Relaxed structures: R-3 CaSnO3(0001) on P4/nmm LaOF(001)

3 cells of CaSnO3(0001) on 5 of LaOF(001), with [1-210] along [110]; the film is strained by +4.3% and +0.4% in the plane and −1.9% along its normal. The learned potential PET-MAD placed the film on the substrate, for up to three pairs of terminations. DFT then relaxed up to 6 Å on each side of the interface, with the rest of the substrate held and the rest of the film rigid, and the same atoms of each slab alone.

The interface (24 Ca, 40 F, 40 La, 112 O and 24 Sn atoms), relaxed in r2SCAN+rVV10:
240
Lattice="4.0587 4.0587 0 -12.1761 8.1174 0 0 0 56" pbc="T T F"
F -4.033 4.056 6.832
F 0.025 4.056 6.832
F -12.151 8.115 6.832
F -8.092 8.115 6.832
F -4.033 8.115 6.832
La -0.001 2.022 8.188
La -8.119 6.081 8.188
La -4.06 6.081 8.188
La -0.001 6.081 8.188
La -8.119 10.14 8.188
O -2.03 2.029 9.343
O 2.029 2.029 9.343
O -6.089 6.087 9.343
O -2.03 6.087 9.343
O -6.089 10.146 9.343
O -0.001 0.001 9.583
O -4.059 4.059 9.583
O -0.001 4.059 9.583
O -8.118 8.118 9.583
O -4.059 8.118 9.583
La -2.035 4.058 10.722
La 2.024 4.058 10.722
La -10.152 8.117 10.722
La -6.094 8.117 10.722
La -2.035 8.117 10.722
F 0 0 12.383
F -2.029 2.029 12.383
F 2.029 2.029 12.383
F -4.059 4.059 12.383
F 0 4.059 12.383
F -6.088 6.088 12.383
F -2.029 6.088 12.383
F -8.117 8.117 12.383
F -4.059 8.117 12.383
F -6.088 10.147 12.383
La 0 2.029 14.027
La -8.117 6.088 14.027
La -4.059 6.088 14.027
La 0 6.088 14.027
La -8.117 10.147 14.027
O 0 0 15.281
O -2.029 2.029 15.281
O 2.029 2.029 15.281
O -4.059 4.059 15.281
O 0 4.059 15.281
O -6.088 6.088 15.281
O -2.029 6.088 15.281
O -8.117 8.117 15.281
O -4.059 8.117 15.281
O -6.088 10.147 15.281
La -6.088 4.059 16.536
La -2.029 4.059 16.536
La 2.029 4.059 16.536
La -10.147 8.117 16.536
La -6.088 8.117 16.536
F 0 0 18.18
F -2.029 2.029 18.18
F 2.029 2.029 18.18
F -4.059 4.059 18.18
F 0 4.059 18.18
F -6.088 6.088 18.18
F -2.029 6.088 18.18
F -8.117 8.117 18.18
F -4.059 8.117 18.18
F -6.088 10.147 18.18
La 0 2.029 19.824
La -8.117 6.088 19.824
La -4.059 6.088 19.824
La 0 6.088 19.824
La -8.117 10.147 19.824
O 0 0 21.079
O -2.029 2.029 21.079
O 2.029 2.029 21.079
O -4.059 4.059 21.079
O 0 4.059 21.079
O -6.088 6.088 21.079
O -2.029 6.088 21.079
O -8.117 8.117 21.079
O -4.059 8.117 21.079
O -6.088 10.147 21.079
La -6.088 4.059 22.333
La -2.029 4.059 22.333
La 2.029 4.059 22.333
La -10.147 8.117 22.333
La -6.088 8.117 22.333
F 0 0 23.977
F -2.029 2.029 23.977
F 2.029 2.029 23.977
F -4.059 4.059 23.977
F 0 4.059 23.977
F -6.088 6.088 23.977
F -2.029 6.088 23.977
F -8.117 8.117 23.977
F -4.059 8.117 23.977
F -6.088 10.147 23.977
La 0.016 2.019 25.592
La -8.132 6.132 25.65
La -4.052 6.091 25.59
La 0.013 6.085 25.602
La -8.132 10.122 25.71
O -2.011 2.04 26.714
O -4.04 8.137 26.718
O 1.986 1.994 26.845
O -4.048 4.075 26.878
O 0.025 4.061 26.886
O -6.074 6.112 26.89
O -2.013 6.097 26.874
O 4.037 4.038 26.968
O -8.133 8.111 27.011
O -6.096 10.138 27
La -1.996 4 28.023
La -2.07 8.131 28.034
La 2.03 4.123 28.184
La -5.94 8.094 28.196
La -10.184 8.159 28.168
F 0.65 6.1 29.046
F -0.747 2.132 29.13
F -4.002 6.728 29.066
F -3.954 9.368 29.14
F -9.008 10.018 29.21
Ca -2.2 2.38 30.929
Ca -3.704 7.968 30.976
O -5.881 8.41 31.128
O 2.31 4.307 31.227
O -7.369 11.012 31.21
O -6.086 5.4 31.288
O -8.518 7.257 31.28
Ca -8.946 9.466 31.325
O 1.01 1.59 31.352
O -0.821 4.116 31.382
O -4.264 2.979 31.516
O -3.034 5.919 31.491
Sn -5.864 10.178 32.242
Sn 0.83 3.366 32.305
Sn -4.478 4.78 32.395
Sn -6.812 6.999 32.426
Sn -0.024 0.239 32.523
Sn -1.361 5.697 32.641
O -8.267 5.728 33.447
O -7.111 8.864 33.436
O 2.602 3.011 33.479
O -0.32 2.038 33.578
O 0.353 4.925 33.647
O -5.162 6.423 33.575
O -10.506 7.662 33.617
O -2.847 4.591 33.749
O -1.538 7.526 33.714
Ca -2.34 2.503 34.57
Ca -3.625 7.841 34.564
Ca -9.081 9.197 34.609
Ca 0.821 3.404 35.446
Ca -5.943 10.149 35.397
Ca -4.582 4.76 35.479
O -3.997 2.696 36.361
O -1.269 3.771 36.356
O 2.292 4.986 36.353
O -6.68 5.124 36.356
O -3.12 6.338 36.353
O -8.531 7.691 36.353
O -5.35 8.108 36.361
O -10.761 9.46 36.361
O -8.033 10.536 36.356
Sn -0.072 0.205 37.294
Sn -1.425 5.616 37.294
Sn -6.837 6.969 37.294
Sn -2.349 2.475 37.705
Sn -3.701 7.887 37.705
Sn -9.113 9.24 37.705
O -0.654 1.753 38.648
O 2.908 2.966 38.644
O -2.504 4.319 38.644
O 0.223 5.392 38.636
O -7.916 5.672 38.644
O -5.189 6.745 38.636
O -2.007 7.165 38.648
O -10.6 8.098 38.636
O -7.418 8.518 38.648
Ca 0.82 3.347 39.534
Ca -4.592 4.7 39.534
Ca -5.945 10.112 39.534
Ca -0.082 0.234 40.453
Ca -1.435 5.646 40.453
Ca -6.847 6.999 40.453
O 1.39 1.829 41.342
O -4.022 3.182 41.342
O -0.84 3.598 41.35
O 1.888 4.673 41.345
O -6.251 4.951 41.35
O -3.523 6.026 41.345
O -8.935 7.379 41.345
O -5.374 8.593 41.342
O -7.604 10.362 41.35
Sn -2.327 2.46 42.283
Sn -3.68 7.871 42.283
Sn -9.091 9.224 42.283
Sn 0.808 3.377 42.694
Sn -4.603 4.73 42.694
Sn -5.956 10.141 42.694
O -0.679 2.236 43.625
O 2.503 2.655 43.637
O -2.909 4.008 43.637
O 0.653 5.221 43.634
O -4.759 6.574 43.634
O -2.032 7.647 43.625
O -10.17 7.927 43.634
O -7.443 9 43.625
O -4.262 9.42 43.637
Ca -0.082 0.19 44.524
Ca -1.435 5.602 44.524
Ca -6.847 6.955 44.524
Ca -2.36 2.484 45.431
Ca -3.713 7.895 45.431
Ca -9.125 9.248 45.431
O -0.89 4.04 46.337
O -6.301 5.393 46.337
O -7.654 10.805 46.337
O 0.978 1.526 46.359
O 2.252 4.502 46.359
O -3.16 5.855 46.359
O -0.375 6.938 46.359
O -8.571 7.208 46.359
O -5.787 8.29 46.359
Sn 0.783 3.345 47.401
Sn -4.629 4.698 47.401
Sn -5.982 10.109 47.401
Sn -0.14 0.2 47.625
Sn -1.493 5.612 47.625
Sn -6.905 6.964 47.625
O -0.339 1.991 48.614
O 2.495 3.117 48.607
O -2.917 4.47 48.607
O 0.169 4.942 48.618
O -8.329 5.823 48.607
O -5.242 6.295 48.618
O -1.692 7.403 48.614
O -10.654 7.647 48.618
O -7.103 8.756 48.614
Ca -2.415 2.415 49.178
Ca -3.768 7.827 49.178
Ca -9.18 9.18 49.178

The strained slab of R-3 CaSnO3(0001) alone (24 Ca, 72 O and 24 Sn atoms), relaxed in r2SCAN+rVV10:
120
Lattice="4.0587 4.0587 0 -12.1761 8.1174 0 0 0 32" pbc="T T F"
Ca -2.244 2.535 6.865
Ca -3.597 7.947 6.865
Ca -9.008 9.3 6.865
O 1.079 1.609 7.373
O -4.332 2.962 7.373
O -0.763 4.076 7.364
O 2.316 4.529 7.381
O -6.175 5.429 7.364
O -3.096 5.882 7.38
O -8.508 7.235 7.381
O -5.685 8.374 7.373
O -7.528 10.841 7.364
Sn 0.888 3.397 8.366
Sn -4.524 4.75 8.366
Sn -5.877 10.161 8.366
Sn -0.033 0.251 8.584
Sn -1.385 5.663 8.584
Sn -6.797 7.016 8.584
O -0.239 2.069 9.623
O 2.56 3.144 9.624
O -2.851 4.497 9.624
O -8.263 5.85 9.624
O -1.592 7.481 9.623
O -7.004 8.834 9.623
O 0.286 4.97 9.651
O -5.126 6.323 9.651
O -10.537 7.676 9.651
Ca -2.303 2.463 10.575
Ca -3.656 7.875 10.575
Ca -9.067 9.228 10.575
Ca 0.837 3.408 11.472
Ca -4.575 4.761 11.472
Ca -5.927 10.173 11.472
O -3.989 2.706 12.368
O -1.261 3.781 12.363
O 2.3 4.995 12.36
O -6.672 5.134 12.363
O -3.112 6.348 12.36
O -8.523 7.701 12.36
O -5.342 8.117 12.368
O -10.753 9.47 12.368
O -8.025 10.545 12.363
Sn -0.064 0.215 13.301
Sn -1.417 5.626 13.301
Sn -6.829 6.979 13.301
Sn -2.341 2.485 13.712
Sn -3.693 7.897 13.712
Sn -9.105 9.249 13.712
O 0.231 5.402 14.643
O -5.181 6.755 14.643
O -10.592 8.108 14.643
O -0.646 1.763 14.655
O 2.916 2.976 14.652
O -2.496 4.329 14.652
O -7.908 5.682 14.652
O -1.999 7.175 14.655
O -7.41 8.528 14.655
Ca 0.828 3.357 15.542
Ca -4.584 4.71 15.542
Ca -5.937 10.121 15.542
Ca -0.074 0.244 16.46
Ca -1.427 5.656 16.46
Ca -6.839 7.008 16.46
O 1.398 1.839 17.35
O -4.014 3.192 17.35
O -5.367 8.603 17.35
O -0.832 3.608 17.357
O 1.896 4.683 17.352
O -6.244 4.961 17.357
O -3.515 6.036 17.352
O -8.927 7.389 17.352
O -7.596 10.372 17.357
Sn -2.319 2.469 18.291
Sn -3.672 7.881 18.291
Sn -9.083 9.234 18.291
Sn 0.816 3.387 18.701
Sn -4.595 4.74 18.701
Sn -5.948 10.151 18.701
O -0.671 2.245 19.633
O 2.511 2.665 19.644
O -2.901 4.018 19.644
O 0.661 5.231 19.641
O -4.751 6.584 19.641
O -2.024 7.657 19.633
O -10.162 7.937 19.641
O -7.435 9.01 19.633
O -4.254 9.43 19.644
Ca -0.074 0.2 20.531
Ca -1.427 5.612 20.531
Ca -6.839 6.965 20.531
Ca -2.352 2.494 21.438
Ca -3.705 7.905 21.438
Ca -9.117 9.258 21.438
O -0.882 4.05 22.344
O -6.293 5.403 22.344
O -7.646 10.815 22.344
O 0.986 1.536 22.367
O 2.26 4.512 22.367
O -3.152 5.865 22.367
O -0.367 6.947 22.367
O -8.563 7.218 22.367
O -5.779 8.3 22.367
Sn 0.791 3.355 23.409
Sn -4.621 4.708 23.409
Sn -5.974 10.119 23.409
Sn -0.132 0.21 23.632
Sn -1.485 5.621 23.632
Sn -6.897 6.974 23.632
O -0.331 2.001 24.622
O 2.503 3.127 24.614
O -2.909 4.48 24.614
O 0.177 4.952 24.625
O -8.321 5.833 24.614
O -5.234 6.304 24.625
O -1.684 7.413 24.622
O -10.646 7.657 24.625
O -7.095 8.766 24.622
Ca -2.407 2.425 25.186
Ca -3.76 7.837 25.186
Ca -9.172 9.19 25.186
